Relaxed surfaces of Cr2Ni8O11 (P-1)

Miller indices refer to the conventional cell with roughly a = 5.9 Å, b = 5.1 Å, c = 13.8 Å, alpha = 90.1°, beta = 90.1°, gamma = 73.0°. A slab's termination, or an adsorbate's site, needn't be the most stable one. Unless it was free, the lattice is the bulk crystal's, which may come from another functional.

A (100) slab (16 Cr, 64 Ni and 88 O atoms), relaxed in r2SCAN+U:
168
Lattice="5.1312 0 0 0.2067 27.5384 0 0 0 26.3146" pbc="T T F"
Ni 3.728 0.867 7.403
Ni 3.831 14.636 7.403
O 3.08 2.689 7.47
O 3.183 16.458 7.47
Ni 2.229 4.517 7.786
Ni 2.333 18.286 7.786
O 1.44 6.269 7.986
O 1.543 20.039 7.986
O 0.27 1.39 8.208
Ni 0.63 8.136 8.236
O 0.373 15.159 8.208
Ni 0.733 21.906 8.236
O 4.985 9.833 8.395
O 5.088 23.602 8.395
Cr 4.659 3.18 8.504
Cr 4.763 16.949 8.504
O 3.874 4.964 8.761
O 3.977 18.733 8.761
O 3.03 0.109 8.983
Ni 3.036 6.891 9.008
O 3.134 13.878 8.983
Ni 3.139 20.66 9.008
Ni 2.085 1.873 9.191
O 2.225 8.716 9.249
Ni 2.189 15.642 9.191
O 2.328 22.485 9.249
O 1.254 3.736 9.383
Ni 1.292 10.644 9.387
O 1.357 17.505 9.383
Ni 1.395 24.413 9.387
Ni 0.474 5.654 9.694
Ni 0.577 19.423 9.694
O 0.603 12.58 9.804
O 0.706 26.35 9.804
Cr 4.707 0.552 9.948
O 4.749 7.481 9.935
Cr 4.81 14.321 9.948
O 4.852 21.25 9.935
Ni 3.924 9.461 10.022
Ni 4.028 23.23 10.022
O 3.943 2.504 10.113
O 4.046 16.273 10.113
O 2.943 11.258 10.536
O 3.046 25.028 10.536
Ni 3.022 4.322 10.581
Ni 3.125 18.091 10.581
Cr 2.249 13.132 10.654
Cr 2.353 26.902 10.654
O 2.197 6.223 10.757
O 2.301 19.992 10.757
O 1.186 1.153 10.889
O 1.289 14.922 10.889
Ni 1.345 8.137 10.981
Ni 1.449 21.906 10.981
Ni 0.468 3.064 11.311
O 0.52 10.018 11.257
Ni 0.571 16.834 11.311
O 0.623 23.787 11.257
O 4.742 4.971 11.496
Ni 4.786 11.863 11.464
O 4.845 18.74 11.496
Ni 4.889 25.632 11.464
O 3.977 13.682 11.65
O 4.081 27.452 11.65
Ni 3.905 6.89 11.752
Ni 4.008 20.659 11.752
O 3.046 8.814 11.988
O 3.149 22.584 11.988
O 2.114 3.796 12.318
Cr 2.173 10.649 12.263
O 2.217 17.565 12.318
Cr 2.277 24.418 12.263
O 1.484 12.537 12.374
O 1.587 26.306 12.374
Ni 1.316 5.628 12.539
Ni 1.419 19.397 12.539
Ni 0.415 0.573 12.797
O 0.465 7.502 12.767
Ni 0.519 14.342 12.797
O 0.568 21.271 12.767
Ni 4.77 9.426 13.031
Ni 4.873 23.195 13.031
O 4.877 2.505 13.12
O 4.981 16.274 13.12
O 3.783 11.233 13.195
O 3.887 25.002 13.195
Ni 3.891 4.312 13.284
Ni 3.994 18.081 13.284
O 3.065 6.236 13.548
Ni 3.114 13.165 13.518
O 3.168 20.005 13.548
Ni 3.218 26.934 13.518
Ni 2.214 8.11 13.776
Ni 2.317 21.879 13.776
O 2.045 1.201 13.941
O 2.149 14.97 13.941
O 1.416 9.941 13.996
O 1.519 23.71 13.996
Cr 1.356 3.088 14.052
Cr 1.459 16.857 14.052
O 0.484 4.923 14.326
O 0.587 18.692 14.326
Ni 4.756 6.847 14.563
Ni 4.86 20.617 14.563
O 4.683 0.055 14.665
O 4.787 13.824 14.665
O 3.919 8.766 14.819
O 4.023 22.535 14.819
Ni 3.875 1.874 14.85
Ni 3.978 15.643 14.85
Ni 3.062 10.673 15.003
Ni 3.165 24.442 15.003
O 3.01 3.72 15.058
O 3.113 17.489 15.058
Ni 2.184 5.6 15.334
Ni 2.288 19.369 15.334
O 2.344 12.585 15.425
O 2.447 26.354 15.425
O 1.332 7.515 15.558
O 1.436 21.284 15.558
Cr 1.28 0.605 15.66
Ni 0.508 9.415 15.734
Cr 1.383 14.374 15.66
Ni 0.611 23.184 15.734
O 0.587 2.479 15.778
O 0.69 16.248 15.778
O 4.718 11.234 16.201
O 4.821 25.003 16.201
Ni 4.737 4.277 16.293
Ni 4.84 18.046 16.293
O 3.912 6.256 16.379
Cr 3.954 13.186 16.366
O 4.015 20.026 16.379
Cr 4.057 26.955 16.366
O 2.927 1.157 16.51
O 3.03 14.926 16.51
Ni 3.055 8.084 16.621
Ni 3.159 21.853 16.621
Ni 2.238 3.094 16.928
O 2.276 10.002 16.932
Ni 2.341 16.863 16.928
O 2.379 23.771 16.932
O 1.304 5.022 17.065
Ni 1.444 11.865 17.124
O 1.408 18.791 17.065
Ni 1.548 25.634 17.124
Ni 0.494 6.846 17.306
O 0.499 13.629 17.331
Ni 0.597 20.616 17.306
O 0.602 27.398 17.331
O 4.787 8.773 17.554
O 4.89 22.542 17.554
Cr 4.001 10.557 17.811
Cr 4.105 24.327 17.811
O 3.676 3.904 17.919
O 3.779 17.674 17.919
Ni 2.9 5.601 18.079
O 3.26 12.347 18.106
Ni 3.003 19.37 18.079
O 3.363 26.116 18.106
O 2.09 7.468 18.329
O 2.193 21.237 18.329
Ni 1.3 9.221 18.528
Ni 1.404 22.99 18.528
O 0.45 11.049 18.844
O 0.553 24.818 18.844
Ni 4.933 12.87 18.912
Ni 5.036 26.639 18.912

A (101) slab (16 Cr, 64 Ni and 88 O atoms), relaxed in r2SCAN+U:
168
Lattice="5.1312 0 0 -1.4983 29.7325 0 0 0 25.4663" pbc="T T F"
O -0.125 9.362 7.224
O 1.692 24.228 7.224
O 0.88 12.394 7.435
O 2.697 27.261 7.435
Ni 0.662 7.738 7.705
Ni 2.479 22.604 7.705
Ni 1.341 10.487 7.789
Ni 3.157 25.353 7.789
Cr 2.382 13.198 8.097
Cr -0.933 28.064 8.097
O 1.467 5.929 8.194
O 3.284 20.795 8.194
O 2.257 8.678 8.432
O -1.058 23.545 8.432
Ni 2.251 4.213 8.661
O 3.076 11.541 8.676
Ni 4.067 19.079 8.661
O -0.238 26.407 8.676
O 3.971 14.265 8.837
O 0.656 29.131 8.837
Ni 3.058 6.89 8.897
Ni 3.973 9.644 8.863
Ni -0.256 21.756 8.897
Ni 0.658 24.51 8.863
O 3.087 2.419 9.108
O -0.228 17.285 9.108
Ni -0.251 12.506 9.152
Ni 1.566 27.372 9.152
O 3.894 5.001 9.414
O 0.579 19.867 9.414
Ni 3.673 0.451 9.528
O -0.363 7.8 9.539
Ni 0.359 15.318 9.528
O 1.454 22.667 9.539
Cr 4.656 3.23 9.824
O 0.565 10.687 9.771
O 1.509 13.484 9.773
Cr 1.342 18.096 9.824
O 2.381 25.553 9.771
O 3.325 28.35 9.773
Ni 0.486 6.011 9.996
Ni 2.303 20.877 9.996
Ni 1.363 8.821 10.238
Ni 3.179 23.687 10.238
O 0.262 1.436 10.299
O 2.078 16.303 10.299
O 1.256 4.133 10.441
O 3.072 18.999 10.441
Cr 2.211 11.63 10.483
Cr -1.104 26.496 10.483
Ni 3.101 14.427 10.653
Ni -0.213 29.293 10.653
O 2.211 6.963 10.769
O 4.027 21.83 10.769
Ni 2.107 2.369 10.935
O 3.058 9.851 10.919
Ni 3.923 17.235 10.935
O -0.257 24.717 10.919
O 3.8 12.544 11.118
O 0.485 27.411 11.118
Ni 3.027 5.14 11.322
Ni -0.288 20.006 11.322
Ni 3.914 7.963 11.434
Ni 0.599 22.829 11.434
O 2.963 0.647 11.466
O -0.351 15.513 11.466
O 3.956 3.272 11.586
Ni -0.345 10.822 11.625
O 0.641 18.138 11.586
Ni 1.472 25.688 11.625
O 4.739 6.097 11.928
O 1.424 20.963 11.928
O 0.471 8.932 12.129
O 2.287 23.798 12.129
Cr 4.673 1.462 12.157
Cr 1.359 16.329 12.157
O 1.422 11.668 12.326
O 3.238 26.534 12.326
Ni 0.466 4.276 12.47
Ni 2.282 19.142 12.47
Ni 1.315 7.11 12.63
O 2.357 14.654 12.639
Ni 3.131 21.976 12.63
O -0.958 29.52 12.639
O 1.172 2.34 12.827
Ni 2.215 9.884 12.836
O 2.989 17.206 12.827
Ni -1.1 24.751 12.836
Ni 3.064 12.719 12.997
Ni -0.251 27.585 12.997
O 2.108 5.326 13.14
O 3.924 20.192 13.14
Cr 2.171 0.666 13.309
O 3.059 8.062 13.338
Cr 3.987 15.532 13.309
O -0.256 22.929 13.338
O 3.922 10.897 13.538
O 0.607 25.764 13.538
Ni 3.874 6.172 13.841
Ni 0.559 21.039 13.841
O -0.426 13.723 13.88
O 1.39 28.589 13.88
O 3.881 1.481 14
Ni -0.385 9.031 14.033
O 0.566 16.348 14
Ni 1.432 23.897 14.033
Ni 0.503 11.854 14.145
Ni 2.319 26.72 14.145
O 4.861 4.45 14.348
O 1.546 19.316 14.348
O 0.472 7.143 14.548
Ni 1.423 14.625 14.531
O 2.288 22.01 14.548
Ni 3.239 29.491 14.531
O 1.319 10.031 14.697
O 3.135 24.897 14.697
Ni 0.428 2.567 14.813
Ni 2.244 17.433 14.813
Cr 1.319 5.364 14.983
O 2.274 12.861 15.026
Cr 3.135 20.23 14.983
O -1.041 27.727 15.026
O 1.451 0.691 15.167
Ni 2.167 8.174 15.228
O 3.268 15.558 15.167
Ni -1.148 23.04 15.228
Ni 3.043 10.983 15.471
Ni -0.271 25.85 15.471
Cr 4.004 13.764 15.642
Cr 0.689 28.631 15.642
O 2.021 3.51 15.694
O 2.965 6.308 15.696
O 3.837 18.377 15.694
O -0.35 21.174 15.696
Ni 3.171 1.677 15.938
O 3.892 9.194 15.928
Ni -0.144 16.543 15.938
O 0.578 24.06 15.928
O -0.364 11.994 16.052
O 1.452 26.86 16.052
Ni 3.78 4.488 16.315
Ni 0.466 19.354 16.315
O 0.443 14.575 16.358
O 2.259 29.442 16.358
O 4.69 2.729 16.629
Ni 4.688 7.351 16.603
Ni 0.471 10.105 16.569
O 1.375 17.596 16.629
Ni 1.373 22.217 16.603
Ni 2.288 24.971 16.569
O 0.453 5.453 16.79
Ni 1.279 12.782 16.806
O 2.27 20.32 16.79
Ni 3.095 27.648 16.806
O 1.273 8.316 17.034
O 3.089 23.182 17.034
O 2.062 11.065 17.272
O -1.253 25.931 17.272
Cr 1.148 3.797 17.37
Cr 2.964 18.663 17.37
Ni 2.189 6.507 17.677
Ni 4.005 21.374 17.677
Ni 2.867 9.257 17.761
Ni -0.448 24.123 17.761
O 2.649 4.6 18.031
O -0.665 19.466 18.031
O 3.654 7.632 18.243
O 0.34 22.498 18.243

A (001) slab (8 Cr, 32 Ni and 44 O atoms), relaxed in r2SCAN+U with the first 58 atoms held:
84
Lattice="5.1312 0 0 1.7131 5.6438 0 0 0 41.2046" pbc="T T F"
Ni 2.945 1.432 11.527
Ni 3.796 4.25 11.515
O 1.245 0.41 12.152
O 2.095 3.219 12.155
Ni 5.51 2.212 12.774
Ni 6.355 5.021 12.759
O 4.639 3.991 13.414
O 3.812 1.193 13.46
Ni 2.075 0.116 14.073
Ni 2.937 3.018 14.092
O 2.029 4.812 14.582
O 1.208 1.935 14.668
Cr 4.684 0.881 15.297
Ni 5.509 3.779 15.326
O 3.881 2.589 15.902
O 4.78 5.617 15.872
Ni 2.063 1.695 16.516
O 0.257 0.801 17.176
O 1.076 3.438 17.255
Cr 4.574 2.485 17.802
Ni 5.445 5.307 17.804
O 2.874 1.519 18.325
O 3.764 4.202 18.486
Ni 1.193 0.414 19.007
Cr 2.063 3.236 19.009
O 5.562 2.284 19.556
O 6.38 4.92 19.635
Ni 4.574 4.026 20.295
O 1.857 0.104 20.939
O 2.757 3.132 20.909
Ni 1.128 1.942 21.485
Cr 1.953 4.84 21.515
O 5.43 3.787 22.143
O 4.609 0.909 22.229
Ni 3.701 2.703 22.719
Ni 4.562 5.605 22.738
O 1.999 1.73 23.397
O 2.825 4.528 23.351
Ni 1.127 3.51 24.037
Ni 0.283 0.7 24.052
O 4.542 2.503 24.656
O 5.392 5.311 24.659
Ni 2.842 1.471 25.296
Ni 3.692 4.289 25.285
O 1.142 0.449 25.921
O 1.992 3.257 25.924
Ni 5.407 2.25 26.544
Ni 6.251 5.06 26.528
O 3.709 1.232 27.229
O 4.536 4.03 27.183
Ni 1.972 0.155 27.842
Ni 2.834 3.057 27.861
O 1.105 1.973 28.437
O 1.925 4.851 28.351
Cr 4.581 0.92 29.066
Ni 5.406 3.818 29.096
O 2.964 0.012 29.642
O 3.778 2.628 29.671
O 1.774 0.136 7.272
O 2.693 3.105 7.265
Ni 1.175 1.951 7.802
Cr 2.206 4.708 7.786
O 4.681 0.84 8.427
O 5.566 3.786 8.426
Ni 3.818 2.678 8.915
Ni 4.666 5.556 8.915
O 2.095 1.685 9.648
O 2.919 4.499 9.576
Ni 0.368 0.667 10.276
Ni 1.219 3.477 10.275
O 4.635 2.464 10.885
O 5.492 5.279 10.902
Ni 1.979 1.742 30.296
O 5.306 0.84 30.94
O 6.091 3.468 30.982
Cr 4.507 2.511 31.568
Ni 5.385 5.33 31.575
O 2.793 1.519 32.134
O 3.709 4.279 32.386
Ni 1.034 0.458 32.752
Cr 2.044 3.266 32.836
O 5.499 2.283 33.293
O 6.343 4.96 33.378
Ni 4.754 3.944 33.948

A (10-1) slab (16 Cr, 64 Ni and 88 O atoms), relaxed in r2SCAN+U:
168
Lattice="5.1312 0 0 1.9117 29.7913 0 0 0 26.3486" pbc="T T F"
Ni 4.753 7.376 7.435
Ni 3.144 22.272 7.435
Ni 1.887 6.003 7.515
Ni 5.409 20.898 7.515
Ni 2.159 2.771 8.151
O 3.943 9.013 8.214
Ni 5.68 17.667 8.151
O 2.334 23.909 8.214
O 1.261 7.545 8.391
O 4.783 22.44 8.391
O 3.791 6.074 8.534
O 2.182 20.97 8.534
O 1.46 4.506 8.698
O 4.981 19.402 8.698
O 3.766 3.081 9.126
O 2.156 17.977 9.126
Ni 3.116 10.556 9.175
Ni 6.638 25.452 9.175
O 1.342 1.615 9.375
Ni 5.549 9.146 9.382
O 4.864 16.51 9.375
Ni 3.939 24.042 9.382
Ni 3.013 7.709 9.495
Ni 6.535 22.605 9.495
O 3.934 0.252 9.707
Ni 0.429 6.157 9.734
O 2.325 15.148 9.707
Ni 3.95 21.053 9.734
Cr 3.055 4.729 9.901
Cr 1.445 19.625 9.901
O 4.681 13.649 10
O 3.071 28.544 10
O 2.315 12.056 10.099
O 5.836 26.952 10.099
Ni 0.414 3.19 10.195
Ni 3.936 18.086 10.195
O 4.73 10.709 10.325
O 3.12 25.604 10.325
Cr 3.003 1.746 10.493
O 2.144 9.275 10.451
Cr 1.393 16.641 10.493
O 5.666 24.171 10.451
Cr 0.41 0.274 10.555
Cr 3.932 15.17 10.555
O 4.751 7.781 10.715
O 3.141 22.676 10.715
Ni 1.408 13.741 10.807
Ni 4.929 28.636 10.807
O 2.166 6.31 10.868
O 5.688 21.206 10.868
O 4.7 4.884 11.066
O 3.091 19.78 11.066
O 2.233 3.538 11.22
Cr 3.904 12.368 11.176
O 5.754 18.434 11.22
Cr 2.294 27.263 11.176
O 4.65 1.925 11.537
Ni 1.359 10.977 11.469
O 3.04 16.82 11.537
Ni 4.88 25.873 11.469
Ni 3.912 9.446 11.69
Ni 2.302 24.341 11.69
O 2.14 0.492 11.757
O 5.661 15.387 11.757
Ni 1.334 7.998 11.89
Ni 4.855 22.894 11.89
O 3.175 14.062 11.983
O 6.697 28.957 11.983
Ni 3.88 6.526 12.111
Ni 2.27 21.422 12.111
Ni 1.312 4.986 12.343
O 5.503 12.544 12.308
Ni 4.834 19.881 12.343
O 3.894 27.439 12.308
Ni 3.885 3.545 12.584
O 3.131 11.039 12.578
Ni 2.275 18.441 12.584
O 6.652 25.935 12.578
O 5.638 9.628 12.876
O 4.029 24.524 12.876
Ni 3.825 0.672 13.07
O 3.039 8.175 13.08
Ni 2.216 15.567 13.07
O 6.56 23.07 13.08
O 0.482 6.721 13.268
Ni 4.827 14.224 13.279
O 4.004 21.617 13.268
Ni 3.217 29.12 13.279
O 3.014 5.268 13.473
O 1.404 20.163 13.473
O 0.391 3.857 13.77
Ni 4.767 11.35 13.765
O 3.912 18.752 13.77
Ni 3.158 26.246 13.765
O 3.149 2.352 14.04
Ni 2.209 9.91 14.005
O 1.54 17.248 14.04
Ni 5.731 24.806 14.005
Ni 4.773 8.369 14.238
Ni 3.163 23.265 14.238
O 0.346 0.834 14.366
O 3.868 15.73 14.366
Ni 2.187 6.897 14.458
Ni 5.709 21.793 14.458
O 1.381 14.404 14.592
O 4.903 29.299 14.592
Ni 4.741 5.45 14.659
Ni 3.131 20.345 14.659
O 4.003 12.971 14.811
O 2.393 27.867 14.811
Ni 2.163 3.919 14.88
Ni 5.684 18.814 14.88
O 1.289 11.357 15.129
O 4.81 26.253 15.129
Cr 4.748 2.528 15.172
Cr 3.139 17.424 15.172
O 3.952 10.012 15.282
O 2.343 24.907 15.282
Ni 2.114 1.155 15.541
O 1.355 8.585 15.48
Ni 5.635 16.05 15.541
O 4.877 23.481 15.48
O 3.901 7.115 15.633
O 2.292 22.011 15.633
Cr 3.111 14.621 15.794
Cr 6.632 29.517 15.794
O 1.377 5.62 15.897
Cr 5.65 13.15 15.855
O 4.899 20.516 15.897
Cr 4.04 28.046 15.855
O 3.923 4.187 16.023
O 2.313 19.083 16.023
O 1.206 2.839 16.25
Ni 3.107 11.706 16.154
O 4.728 17.735 16.25
Ni 6.629 26.601 16.154
O 3.971 1.247 16.348
O 2.362 16.142 16.348
Cr 5.598 10.167 16.448
Cr 3.988 25.062 16.448
Ni 3.092 8.738 16.615
O 4.718 14.643 16.642
Ni 6.614 23.634 16.615
O 3.108 29.539 16.642
Ni 0.508 7.186 16.854
Ni 4.03 22.082 16.854
Ni 3.104 5.749 16.967
O 2.179 13.281 16.974
Ni 1.494 20.645 16.967
O 5.701 28.177 16.974
Ni 0.405 4.34 17.173
O 4.887 11.815 17.222
Ni 3.926 19.235 17.173
O 3.277 26.71 17.222
O 2.062 10.39 17.651
O 5.583 25.285 17.651
O 4.861 8.821 17.814
O 3.252 23.717 17.814
O 2.26 7.351 17.957
O 5.782 22.247 17.957
O 4.709 5.882 18.135
O 3.1 20.778 18.135
Ni 1.362 12.125 18.198
Ni 4.884 27.02 18.198
Ni 1.634 8.893 18.834
Ni 5.156 23.789 18.834
Ni 3.899 7.52 18.913
Ni 2.29 22.415 18.913

A (001) slab (16 Cr, 64 Ni and 88 O atoms), relaxed in r2SCAN+U with the first 120 atoms held:
168
Lattice="5.8981 0 0 2.9174 9.8199 0 0 0 41.8183" pbc="T T F"
O 2.217 1.18 11.501
O 5.151 1.183 11.503
O 3.66 6.093 11.503
O 6.624 6.09 11.501
Ni 3.679 2.513 12.129
Ni 6.634 2.508 12.14
Ni 5.143 7.418 12.14
Ni 8.087 7.423 12.129
O 2.198 3.84 12.769
O 5.162 3.837 12.766
O 3.672 8.747 12.766
O 6.606 8.75 12.769
Ni 2.226 0.28 13.388
Ni 5.16 0.287 13.373
Ni 3.669 5.197 13.373
Ni 6.634 5.19 13.388
O 3.676 1.63 14.027
O 2.186 6.54 14.027
O 0.759 1.608 14.074
O 5.167 6.518 14.074
Ni 2.251 2.976 14.706
Ni 5.121 2.958 14.686
Ni 3.631 7.868 14.686
Ni 6.659 7.886 14.706
O 3.703 4.366 15.196
O 8.111 9.276 15.196
O 6.61 4.316 15.282
O 5.119 9.226 15.282
Cr 0.713 0.683 15.91
Ni 3.726 0.736 15.94
Ni 2.235 5.646 15.94
Cr 5.121 5.593 15.91
O 2.114 1.948 16.516
O 5.273 1.967 16.486
O 3.782 6.877 16.486
O 6.522 6.858 16.516
Ni 6.629 3.428 17.129
Ni 5.138 8.338 17.129
O 5.249 4.897 17.789
O 3.759 9.807 17.789
O 2.112 4.879 17.869
O 6.519 9.789 17.869
Ni 5.17 1.241 18.418
Cr 2.216 1.255 18.416
Ni 3.679 6.151 18.418
Cr 6.624 6.165 18.416
O 0.798 2.601 18.939
O 5.206 7.511 18.939
O 3.624 2.529 19.1
O 8.031 7.439 19.1
Cr 2.205 3.876 19.623
Ni 5.15 3.889 19.62
Ni 3.66 8.799 19.62
Cr 6.613 8.786 19.623
O 5.07 0.234 20.249
O 2.31 0.251 20.17
O 3.58 5.144 20.249
O 6.718 5.161 20.17
Ni 3.691 1.702 20.909
Ni 2.201 6.612 20.909
O 2.307 3.182 21.523
O 6.715 8.092 21.523
O 5.047 3.163 21.552
O 3.557 8.073 21.552
Cr 3.708 4.447 22.128
Ni 6.594 4.394 22.098
Ni 5.104 9.304 22.098
Cr 8.116 9.357 22.128
O 0.718 0.764 22.843
O 3.71 0.814 22.757
O 2.22 5.724 22.757
O 5.126 5.674 22.843
Ni 2.171 2.154 23.333
Ni 6.579 7.064 23.333
Ni 5.198 2.173 23.352
Ni 3.708 7.083 23.352
O 3.663 3.522 23.965
O 6.644 3.5 24.011
O 5.153 8.41 24.011
O 8.071 8.432 23.965
Ni 5.16 4.843 24.666
Ni 2.195 4.85 24.65
Ni 3.67 9.753 24.666
Ni 6.603 9.76 24.65
O 2.224 1.29 25.27
O 5.158 1.293 25.272
O 3.667 6.203 25.272
O 6.631 6.2 25.27
Ni 3.686 2.623 25.898
Ni 6.641 2.618 25.909
Ni 5.15 7.528 25.909
Ni 8.094 7.533 25.898
O 5.169 3.948 26.535
O 2.205 3.95 26.538
O 3.679 8.857 26.535
O 6.613 8.86 26.538
Ni 5.167 0.398 27.142
Ni 3.676 5.308 27.142
Ni 2.233 0.39 27.157
Ni 6.641 5.3 27.157
O 0.766 1.719 27.843
O 3.683 1.74 27.797
O 5.174 6.629 27.843
O 2.193 6.65 27.797
Ni 2.258 3.086 28.475
Ni 5.128 3.068 28.455
Ni 3.638 7.978 28.455
Ni 6.666 7.996 28.475
O 3.71 4.477 28.965
O 8.118 9.387 28.965
O 6.617 4.426 29.051
O 5.126 9.336 29.051
Cr 0.72 0.794 29.679
Ni 3.733 0.846 29.709
Cr 5.128 5.704 29.679
Ni 2.242 5.756 29.709
O 2.121 2.058 30.285
O 5.28 2.077 30.255
O 3.789 6.987 30.255
O 6.529 6.968 30.285
Ni 3.656 1.893 7.316
O 2.293 3.125 7.794
O 5.028 3.126 7.8
O 6.65 8.069 7.839
O 3.597 8.012 7.869
Ni 6.612 4.258 8.364
Ni 5.101 9.119 8.357
Cr 8.098 9.082 8.374
Cr 3.661 4.347 8.483
O 3.7 0.753 8.87
O 0.72 0.668 9.034
O 5.129 5.543 9.036
O 2.193 5.551 9.033
Ni 6.604 6.95 9.484
Ni 3.684 6.964 9.525
Ni 2.143 2.035 9.576
Ni 5.214 2.047 9.58
O 3.669 3.413 10.199
O 8.053 8.364 10.224
O 6.626 3.384 10.254
O 5.152 8.307 10.28
Ni 2.18 4.752 10.898
Ni 5.165 4.755 10.902
Ni 3.667 9.641 10.877
Ni 6.588 9.649 10.88
Ni 6.625 3.5 30.882
Ni 5.14 8.44 30.912
O 0.853 0.077 31.517
O 3.603 0.037 31.612
O 2.119 4.996 31.621
O 5.268 4.994 31.554
Cr 2.236 1.322 32.231
Ni 5.151 1.331 32.243
Ni 3.713 6.248 32.188
Cr 6.615 6.266 32.208
O 0.804 2.703 32.728
O 5.209 7.574 32.745
O 3.638 2.651 32.872
O 8.05 7.467 33.081
Cr 2.283 3.937 33.226
Ni 5.147 3.96 33.34
Ni 3.669 8.949 33.34
Cr 6.648 9.009 33.365
O 2.273 0.265 33.838
O 5.156 0.219 33.898
O 6.731 5.172 33.902
O 3.63 5.141 33.958
Ni 2.251 6.276 34.568
